Relaxed structures from a DFT study of SiCl4 adsorbed on β-Si3N4(0001) with 6.0 OH and 6.0 NH per nm²

They can include metastable forms and reference structures, such as a clean host or a free molecule. Learned potentials proposed many of the starting structures, and made any amorphous part.

A slab (Cl4H36N60O9Si46), relaxed in r2SCAN+rVV10 with the first 60 atoms held:
155
Lattice="13.1581 0 0 -6.5791 11.3953 0 0 0 29" pbc="T T F"
H 10.907 0.976 5
H 6.859 1.361 5
H 1.971 1.461 5
H 4.328 4.775 5
H 0.28 5.159 5
H 8.55 5.26 5
H -2.251 8.573 5
H 6.859 8.957 5
H 1.971 9.058 5
H 4.546 1.866 5.36
H -0.657 2.727 5.36
H 9.268 3.005 5.359
H -2.033 5.664 5.36
H 5.922 6.525 5.36
H 2.689 6.803 5.359
H 4.546 9.463 5.36
H -0.657 10.323 5.36
H -3.89 10.602 5.359
N 8.772 0 6.197
Si 10.487 0.212 6.197
Si 7.731 1.379 6.197
Si 1.52 2.207 6.197
N -0.203 2.392 6.197
N 4.609 2.426 6.197
N 8.752 2.779 6.197
N 2.193 3.798 6.197
Si 3.908 4.011 6.197
Si 1.152 5.177 6.197
Si 8.099 6.006 6.197
N -1.97 6.225 6.197
N 6.376 6.191 6.197
N 2.173 6.577 6.197
N -4.386 7.597 6.197
Si -2.672 7.809 6.197
Si 7.731 8.975 6.197
Si 1.52 9.804 6.197
N -0.203 9.989 6.197
N 4.609 10.023 6.197
N -4.406 10.375 6.197
N 4.386 0 7.649
N 10.985 1.02 7.649
N 1.97 1.372 7.649
N 6.782 1.406 7.649
Si 5.059 1.591 7.649
Si -1.152 2.42 7.649
Si 9.251 3.586 7.649
N -2.193 3.799 7.649
N 4.406 4.818 7.649
N 0.203 5.205 7.649
N 8.549 5.171 7.649
Si -1.52 5.389 7.649
Si 5.427 6.218 7.649
Si 2.672 7.384 7.649
N 4.386 7.597 7.649
N -2.173 8.617 7.649
N 1.97 8.969 7.649
N 6.782 9.003 7.649
Si 5.059 9.188 7.649
Si -1.152 10.017 7.649
Si -3.908 11.183 7.649
N 8.772 0 9.119
Si 10.492 0.198 9.098
Si 7.74 1.39 9.098
Si 1.505 2.209 9.098
N -0.221 2.397 9.099
N 4.614 2.409 9.1
N 8.766 2.791 9.099
N 2.193 3.799 9.119
Si 3.913 3.997 9.099
Si 1.161 5.189 9.098
Si 8.083 6.008 9.098
N -1.966 6.207 9.099
N 6.358 6.196 9.1
N 2.187 6.59 9.1
N -4.386 7.597 9.119
Si -2.666 7.795 9.098
Si 7.74 8.988 9.098
Si 1.504 9.806 9.098
N -0.221 9.994 9.1
N 4.613 10.005 9.1
N -4.393 10.389 9.1
N 10.996 0.994 10.549
N 1.943 1.377 10.549
N 6.8 1.428 10.549
N 0.22 5.227 10.549
N 8.521 5.174 10.549
N -2.164 8.591 10.549
N 1.944 8.973 10.55
Si 5.079 1.587 10.565
Si -1.165 2.405 10.562
Si 9.245 3.605 10.562
N 4.415 4.793 10.55
Si -1.5 5.385 10.562
Si 5.414 6.203 10.564
Si 2.665 7.403 10.564
N 6.799 9.023 10.55
Si 5.079 9.184 10.564
Si -1.165 10.001 10.565
Si -3.914 11.202 10.565
N 4.386 0 10.664
N -2.193 3.798 10.66
N 4.386 7.597 10.664
Si 10.471 0.222 12.016
Si 7.733 1.36 12.014
Si 1.535 2.218 12.014
N -0.168 2.42 11.967
N 4.568 2.446 11.967
N 8.76 2.734 11.967
Si 3.89 4.019 12.017
Si 1.151 5.158 12.016
Si 8.115 6.014 12.016
N -2.013 6.24 11.967
N 6.411 6.215 11.971
N 2.177 6.534 11.971
Si -2.689 7.817 12.014
Si 7.732 8.956 12.016
Si 1.536 9.815 12.016
N -0.166 10.015 11.967
N 4.57 10.041 11.971
N -4.403 10.33 11.967
N 8.774 0 12.141
N 2.192 3.8 12.141
N 8.771 7.595 12.141
H 4.128 1.827 12.649
H 9.527 2.644 12.632
H -0.474 3.13 12.633
H -2.474 5.62 12.632
H 2.945 6.444 12.635
H 6.105 6.925 12.636
H 4.109 9.421 12.636
H -3.647 10.258 12.648
H -0.481 10.705 12.648
H 1.852 0.454 13.295
O 10.926 1.091 13.321
O 6.766 1.322 13.324
O 2.053 1.401 13.325
H 11.844 1.398 13.253
H 6.046 1.969 13.291
H 8.447 4.237 13.254
O 4.345 4.884 13.325
O 0.171 5.118 13.321
H 5.263 5.191 13.257
O 8.64 5.186 13.321
H -0.554 5.758 13.254
H 1.863 8.04 13.257
O -2.238 8.673 13.325
O 6.757 8.918 13.325
H -1.318 8.974 13.293
O 2.057 8.989 13.325
H 6.032 9.56 13.258
Cl 4.429 1.899 15.682
Cl -3.841 10.447 15.672
Cl -0.528 10.405 15.653
Si -2.169 11.377 16.336
Cl -2.156 11.363 18.355

A slab (Cl4H36N60O9Si46), relaxed in r2SCAN+rVV10 with the first 60 atoms held:
155
Lattice="13.1581 0 0 -6.5791 11.3953 0 0 0 29" pbc="T T F"
H 10.907 0.976 5
H 6.859 1.361 5
H 1.971 1.461 5
H 4.328 4.775 5
H 0.28 5.159 5
H 8.55 5.26 5
H -2.251 8.573 5
H 6.859 8.957 5
H 1.971 9.058 5
H 4.546 1.866 5.36
H -0.657 2.727 5.36
H 9.268 3.005 5.359
H -2.033 5.664 5.36
H 5.922 6.525 5.36
H 2.689 6.803 5.359
H 4.546 9.463 5.36
H -0.657 10.323 5.36
H -3.89 10.602 5.359
N 8.772 0 6.197
Si 10.487 0.212 6.197
Si 7.731 1.379 6.197
Si 1.52 2.207 6.197
N -0.203 2.392 6.197
N 4.609 2.426 6.197
N 8.752 2.779 6.197
N 2.193 3.798 6.197
Si 3.908 4.011 6.197
Si 1.152 5.177 6.197
Si 8.099 6.006 6.197
N -1.97 6.225 6.197
N 6.376 6.191 6.197
N 2.173 6.577 6.197
N -4.386 7.597 6.197
Si -2.672 7.809 6.197
Si 7.731 8.975 6.197
Si 1.52 9.804 6.197
N -0.203 9.989 6.197
N 4.609 10.023 6.197
N -4.406 10.375 6.197
N 4.386 0 7.649
N 10.985 1.02 7.649
N 1.97 1.372 7.649
N 6.782 1.406 7.649
Si 5.059 1.591 7.649
Si -1.152 2.42 7.649
Si 9.251 3.586 7.649
N -2.193 3.799 7.649
N 4.406 4.818 7.649
N 0.203 5.205 7.649
N 8.549 5.171 7.649
Si -1.52 5.389 7.649
Si 5.427 6.218 7.649
Si 2.672 7.384 7.649
N 4.386 7.597 7.649
N -2.173 8.617 7.649
N 1.97 8.969 7.649
N 6.782 9.003 7.649
Si 5.059 9.188 7.649
Si -1.152 10.017 7.649
Si -3.908 11.183 7.649
N 8.772 0 9.12
Si 10.493 0.198 9.097
Si 7.74 1.391 9.098
Si 1.505 2.21 9.098
N -0.221 2.4 9.099
N 4.612 2.408 9.099
N 8.766 2.792 9.1
N 2.193 3.799 9.12
Si 3.914 3.997 9.098
Si 1.161 5.19 9.099
Si 8.083 6.008 9.098
N -1.965 6.207 9.1
N 6.358 6.197 9.101
N 2.187 6.59 9.101
N -4.386 7.597 9.119
Si -2.666 7.795 9.098
Si 7.739 8.987 9.099
Si 1.505 9.806 9.098
N -0.221 9.994 9.1
N 4.614 10.005 9.101
N -4.394 10.388 9.1
N 10.995 0.997 10.545
N 1.941 1.375 10.549
N 6.798 1.427 10.548
N 4.418 4.792 10.549
N 8.521 5.175 10.549
N -2.163 8.591 10.549
N 1.943 8.974 10.549
Si 5.077 1.583 10.561
Si -1.165 2.408 10.562
Si 9.243 3.606 10.564
N 0.221 5.227 10.551
Si -1.5 5.387 10.565
Si 5.414 6.205 10.565
Si 2.666 7.404 10.565
N 6.798 9.024 10.551
Si 5.078 9.187 10.567
Si -1.166 10.001 10.562
Si -3.917 11.2 10.564
N -2.194 3.8 10.663
N 4.386 7.598 10.665
N -2.196 11.392 10.66
Si 10.469 0.228 12.013
Si 7.728 1.361 12.016
Si 1.538 2.218 12.016
N -0.166 2.425 11.968
N 4.563 2.436 11.964
N 8.755 2.735 11.969
Si 3.893 4.014 12.013
Si 1.155 5.158 12.018
Si 8.116 6.016 12.017
N -2.01 6.245 11.971
N 6.412 6.217 11.972
N 2.18 6.533 11.97
Si -2.689 7.82 12.016
Si 7.728 8.955 12.019
Si 1.536 9.818 12.014
N -0.167 10.02 11.966
N 4.568 10.049 11.969
N -4.406 10.332 11.972
N 8.772 0.003 12.145
N 2.195 3.799 12.143
N -4.386 7.597 12.139
H 4.1 1.816 12.629
H 9.525 2.641 12.632
H -0.466 3.146 12.625
H -2.473 5.624 12.636
H 2.942 6.457 12.645
H 6.103 6.925 12.64
H -3.636 10.24 12.636
H -0.474 10.729 12.632
H 4.13 9.431 12.652
H 11.847 1.438 13.202
H 5.285 5.184 13.226
H 1.867 0.439 13.25
O 10.931 1.123 13.298
O 6.748 1.319 13.32
O 2.06 1.388 13.32
H 6.021 1.959 13.253
H 8.452 4.24 13.254
O 4.372 4.865 13.317
O 0.174 5.115 13.321
O 8.645 5.189 13.32
H -0.55 5.758 13.258
H 1.865 8.036 13.254
O -2.235 8.692 13.319
O 6.761 8.898 13.333
H -1.316 8.996 13.255
O 2.05 8.987 13.319
H 6.045 9.55 13.32
Cl 3.865 7.09 15.333
Cl 4.161 10.379 15.598
Si 3.423 8.711 16.473
Cl 1.421 8.866 16.689
Cl 4.276 8.475 18.291

A slab (Cl4H36N60O9Si46), relaxed in r2SCAN+rVV10 with the first 60 atoms held:
155
Lattice="13.1581 0 0 -6.5791 11.3953 0 0 0 29" pbc="T T F"
H 10.907 0.976 5
H 6.859 1.361 5
H 1.971 1.461 5
H 4.328 4.775 5
H 0.28 5.159 5
H 8.55 5.26 5
H -2.251 8.573 5
H 6.859 8.957 5
H 1.971 9.058 5
H 4.546 1.866 5.36
H -0.657 2.727 5.36
H 9.268 3.005 5.359
H -2.033 5.664 5.36
H 5.922 6.525 5.36
H 2.689 6.803 5.359
H 4.546 9.463 5.36
H -0.657 10.323 5.36
H -3.89 10.602 5.359
N 8.772 0 6.197
Si 10.487 0.212 6.197
Si 7.731 1.379 6.197
Si 1.52 2.207 6.197
N -0.203 2.392 6.197
N 4.609 2.426 6.197
N 8.752 2.779 6.197
N 2.193 3.798 6.197
Si 3.908 4.011 6.197
Si 1.152 5.177 6.197
Si 8.099 6.006 6.197
N -1.97 6.225 6.197
N 6.376 6.191 6.197
N 2.173 6.577 6.197
N -4.386 7.597 6.197
Si -2.672 7.809 6.197
Si 7.731 8.975 6.197
Si 1.52 9.804 6.197
N -0.203 9.989 6.197
N 4.609 10.023 6.197
N -4.406 10.375 6.197
N 4.386 0 7.649
N 10.985 1.02 7.649
N 1.97 1.372 7.649
N 6.782 1.406 7.649
Si 5.059 1.591 7.649
Si -1.152 2.42 7.649
Si 9.251 3.586 7.649
N -2.193 3.799 7.649
N 4.406 4.818 7.649
N 0.203 5.205 7.649
N 8.549 5.171 7.649
Si -1.52 5.389 7.649
Si 5.427 6.218 7.649
Si 2.672 7.384 7.649
N 4.386 7.597 7.649
N -2.173 8.617 7.649
N 1.97 8.969 7.649
N 6.782 9.003 7.649
Si 5.059 9.188 7.649
Si -1.152 10.017 7.649
Si -3.908 11.183 7.649
N 8.773 0.003 9.117
Si 10.493 0.199 9.098
Si 7.739 1.391 9.101
Si 1.505 2.21 9.097
N -0.221 2.4 9.099
N 4.614 2.405 9.102
N 8.766 2.791 9.098
N 2.193 3.799 9.12
Si 3.915 3.993 9.099
Si 1.162 5.19 9.097
Si 8.082 6.005 9.098
N -1.965 6.21 9.102
N 6.357 6.193 9.101
N 2.187 6.59 9.1
N 8.769 7.595 9.12
Si -2.67 7.798 9.099
Si 7.738 8.986 9.096
Si 1.511 9.808 9.097
N -0.218 9.988 9.101
N 4.617 10.007 9.1
N -4.396 10.386 9.097
N 11 0.995 10.549
N 1.942 1.374 10.547
N 0.22 5.225 10.547
N 8.521 5.17 10.549
N 1.98 8.988 10.539
N 6.796 9.019 10.547
N 6.799 1.425 10.553
Si 5.08 1.579 10.567
Si -1.163 2.407 10.562
Si 9.245 3.599 10.564
N 4.415 4.789 10.551
Si -1.499 5.388 10.564
Si 5.412 6.199 10.564
Si 2.666 7.407 10.563
N -2.184 8.6 10.555
Si 5.074 9.183 10.563
Si -1.156 9.997 10.569
Si -3.913 11.2 10.557
N -2.192 3.801 10.664
N 4.388 7.593 10.666
N -2.195 11.388 10.659
N -0.14 9.968 11.931
Si 10.475 0.224 12.017
Si 7.725 1.348 12.026
Si 1.537 2.215 12.014
N -0.166 2.42 11.968
N 4.568 2.44 11.97
N 8.76 2.726 11.964
Si 3.891 4.015 12.017
Si 1.155 5.155 12.01
Si 8.109 6.005 12.014
N -2.012 6.246 11.975
N 6.407 6.207 11.973
N 2.172 6.532 11.964
Si -2.695 7.819 12.006
Si 7.726 8.951 12.009
Si 1.545 9.813 12.011
N 4.579 10.043 11.974
N -4.408 10.329 11.962
N 8.781 0 12.144
N 2.193 3.795 12.144
N 8.764 7.587 12.146
H 4.121 1.817 12.643
H 9.53 2.633 12.627
H -0.468 3.136 12.629
H -2.488 5.619 12.624
H 2.931 6.464 12.641
H 6.102 6.919 12.636
H 4.103 9.424 12.631
H -3.63 10.25 12.614
H -0.609 10.189 12.802
H 1.858 0.432 13.235
H 11.852 1.405 13.242
H 8.461 4.229 13.245
H -0.551 5.756 13.238
H 6.025 9.551 13.248
O 10.936 1.093 13.321
O 2.054 1.38 13.319
O 6.775 1.366 13.347
H 6.041 1.994 13.259
O 4.344 4.881 13.325
O 0.167 5.105 13.311
H 5.262 5.188 13.256
O 8.641 5.181 13.32
H 1.828 8.07 13.312
O -2.221 8.733 13.29
O 6.758 8.917 13.324
O 2.088 9.003 13.322
H -2.651 8.515 14.127
Cl -0.183 10.569 15.564
Cl 0.24 7.274 15.676
Cl -2.641 8.592 16.56
Si -0.617 8.875 16.562
Cl 0.011 9.013 18.475

A slab (Cl4H36N60O9Si46), relaxed in r2SCAN+rVV10 with the first 60 atoms held:
155
Lattice="13.1581 0 0 -6.5791 11.3953 0 0 0 29" pbc="T T F"
H 10.907 0.976 5
H 6.859 1.361 5
H 1.971 1.461 5
H 4.328 4.775 5
H 0.28 5.159 5
H 8.55 5.26 5
H -2.251 8.573 5
H 6.859 8.957 5
H 1.971 9.058 5
H 4.546 1.866 5.36
H -0.657 2.727 5.36
H 9.268 3.005 5.359
H -2.033 5.664 5.36
H 5.922 6.525 5.36
H 2.689 6.803 5.359
H 4.546 9.463 5.36
H -0.657 10.323 5.36
H -3.89 10.602 5.359
N 8.772 0 6.197
Si 10.487 0.212 6.197
Si 7.731 1.379 6.197
Si 1.52 2.207 6.197
N -0.203 2.392 6.197
N 4.609 2.426 6.197
N 8.752 2.779 6.197
N 2.193 3.798 6.197
Si 3.908 4.011 6.197
Si 1.152 5.177 6.197
Si 8.099 6.006 6.197
N -1.97 6.225 6.197
N 6.376 6.191 6.197
N 2.173 6.577 6.197
N -4.386 7.597 6.197
Si -2.672 7.809 6.197
Si 7.731 8.975 6.197
Si 1.52 9.804 6.197
N -0.203 9.989 6.197
N 4.609 10.023 6.197
N -4.406 10.375 6.197
N 4.386 0 7.649
N 10.985 1.02 7.649
N 1.97 1.372 7.649
N 6.782 1.406 7.649
Si 5.059 1.591 7.649
Si -1.152 2.42 7.649
Si 9.251 3.586 7.649
N -2.193 3.799 7.649
N 4.406 4.818 7.649
N 0.203 5.205 7.649
N 8.549 5.171 7.649
Si -1.52 5.389 7.649
Si 5.427 6.218 7.649
Si 2.672 7.384 7.649
N 4.386 7.597 7.649
N -2.173 8.617 7.649
N 1.97 8.969 7.649
N 6.782 9.003 7.649
Si 5.059 9.188 7.649
Si -1.152 10.017 7.649
Si -3.908 11.183 7.649
N 8.772 0 9.12
Si 10.492 0.198 9.098
Si 7.74 1.39 9.098
Si 1.505 2.209 9.099
N -0.221 2.396 9.1
N 4.613 2.408 9.101
N 8.766 2.791 9.099
N 2.193 3.798 9.119
Si 3.913 3.996 9.097
Si 1.161 5.189 9.098
Si 8.084 6.008 9.098
N -1.967 6.206 9.099
N 6.358 6.197 9.1
N 2.186 6.59 9.1
N -4.386 7.597 9.12
Si -2.666 7.795 9.098
Si 7.74 8.988 9.099
Si 1.504 9.806 9.099
N -0.222 9.995 9.101
N 4.613 10.005 9.101
N -4.392 10.389 9.101
N 6.799 1.428 10.549
N 4.414 4.795 10.546
N 0.219 5.226 10.548
N 8.521 5.173 10.549
N -2.163 8.591 10.549
N 10.996 0.993 10.55
N 1.943 1.377 10.552
Si 5.078 1.59 10.567
Si -1.164 2.403 10.564
Si 9.244 3.604 10.563
Si -1.501 5.383 10.561
Si 5.413 6.205 10.562
Si 2.663 7.404 10.565
N 1.941 8.974 10.551
N 6.8 9.026 10.55
Si 5.079 9.185 10.565
Si -1.165 10.003 10.566
Si -3.914 11.203 10.566
N 4.386 0.002 10.666
N -2.193 3.796 10.661
N 4.385 7.598 10.664
Si 10.469 0.222 12.017
Si 7.733 1.359 12.014
Si 1.538 2.218 12.02
N -0.167 2.418 11.971
N 4.57 2.453 11.97
N 8.758 2.734 11.968
Si 3.888 4.026 12.013
Si 1.149 5.159 12.016
Si 8.115 6.014 12.016
N -2.014 6.237 11.966
N 6.411 6.218 11.969
N 2.173 6.535 11.97
Si -2.69 7.812 12.012
Si 7.733 8.956 12.017
Si 1.535 9.815 12.019
N -0.169 10.015 11.973
N 4.569 10.042 11.972
N -4.4 10.331 11.972
N 8.772 0 12.142
N 2.191 3.801 12.142
N 8.771 7.595 12.14
H 9.525 2.644 12.634
H -0.473 3.129 12.635
H -2.474 5.617 12.632
H 2.942 6.442 12.634
H 6.11 6.935 12.629
H 4.105 9.421 12.635
H -3.633 10.248 12.639
H -0.482 10.714 12.647
H 4.132 1.835 12.654
H 5.258 5.222 13.23
H 1.875 0.451 13.28
O 10.922 1.091 13.322
O 6.759 1.323 13.32
O 2.061 1.401 13.33
H 11.841 1.398 13.256
H 6.045 1.98 13.274
H 8.443 4.239 13.258
O 4.338 4.918 13.305
O 0.17 5.116 13.322
O 8.639 5.187 13.321
H -0.554 5.758 13.258
H 1.867 8.041 13.26
O -2.231 8.667 13.321
O 6.753 8.913 13.322
H -1.314 8.978 13.257
O 2.062 8.99 13.324
H 6.029 9.556 13.257
Cl -2.013 10.953 15.316
Cl 4.843 2.832 15.618
Si 5.297 1.055 16.479
Cl 7.293 0.853 16.681
Cl 4.415 0.957 18.293
